Relaxed crystal structures

Nb5MoGa2 (P-4m2), relaxed in r2SCAN:
{"group": "P-4m2", "cell": {"a": 5.11, "c": 5.148}, "sites": [["Mo", "1a", 0, 0, 0], ["Nb", "1d", 0, 0, 0.5], ["Nb", "4k", 0.2456, 0.5, 0.245], ["Ga", "2g", 0, 0.5, 0.7488]]}

ScMoC2 (P63/mmc), relaxed in PBEsol:
{"group": "P6_3/mmc", "cell": {"a": 3.107, "c": 10.373}, "sites": [["Sc", "2a", 0, 0, 0], ["Mo", "2c", "1/3", "2/3", 0.25], ["C", "4f", "1/3", "2/3", 0.6349]]}

ScMo2C3 (P63/mmc), relaxed in r2SCAN:
{"group": "P6_3/mmc", "cell": {"a": 3.031, "c": 16.298}, "sites": [["Sc", "2a", 0, 0, 0], ["Mo", "4f", "1/3", "2/3", 0.1638], ["C", "4f", "1/3", "2/3", 0.5888], ["C", "2d", "1/3", "2/3", 0.75]]}

MgMo2C3 (P63/mmc), relaxed in PBEsol:
{"group": "P6_3/mmc", "cell": {"a": 3.001, "c": 16.077}, "sites": [["Mg", "2a", 0, 0, 0], ["Mo", "4f", "1/3", "2/3", 0.1626], ["C", "4f", "1/3", "2/3", 0.5908], ["C", "2d", "1/3", "2/3", 0.75]]}

Sc4Mo5C9 (P-6m2), relaxed in r2SCAN:
{"group": "P-6m2", "cell": {"a": 3.088, "c": 23.949}, "sites": [["Mo", "1c", "1/3", "2/3", 0], ["C", "2i", "2/3", "1/3", 0.0513], ["Sc", "2g", 0, 0, 0.1104], ["C", "2h", "1/3", "2/3", 0.1699], ["Mo", "2i", "2/3", "1/3", 0.2209], ["C", "2h", "1/3", "2/3", 0.2727], ["Sc", "2g", 0, 0, 0.3309], ["C", "2i", "2/3", "1/3", 0.3922], ["Mo", "2h", "1/3", "2/3", 0.4418], ["C", "1f", "2/3", "1/3", 0.5]]}

Sc4Mo5C9 (C2/m), relaxed in r2SCAN:
{"group": "C2/m", "cell": {"a": 10.637, "b": 3.109, "c": 13.429, "beta": 116.62}, "sites": [["Mo", "2a", 0, 0, 0], ["Sc", "4i", 0.3357, 0, 0.1115], ["Mo", "4i", 0.6672, 0, 0.2185], ["Sc", "4i", 0.0087, 0, 0.3342], ["Mo", "4i", 0.339, 0, 0.4359], ["C", "2c", 0, 0, 0.5], ["C", "4i", 0.6601, 0, 0.0576], ["C", "4i", 0.0105, 0, 0.1655], ["C", "4i", 0.3323, 0, 0.2806], ["C", "4i", 0.681, 0, 0.3914]]}

Sc4Mo5C9 (P63/mmc), relaxed in r2SCAN:
{"group": "P6_3/mmc", "cell": {"a": 3.089, "c": 47.876}, "sites": [["Mo", "2a", 0, 0, 0], ["C", "4f", "1/3", "2/3", 0.0255], ["Sc", "4f", "1/3", "2/3", 0.5559], ["C", "4e", 0, 0, 0.0847], ["Mo", "4f", "1/3", "2/3", 0.1107], ["C", "4e", 0, 0, 0.1363], ["Sc", "4f", "1/3", "2/3", 0.6656], ["C", "4f", "1/3", "2/3", 0.196], ["Mo", "4e", 0, 0, 0.2209], ["C", "2c", "1/3", "2/3", 0.25]]}
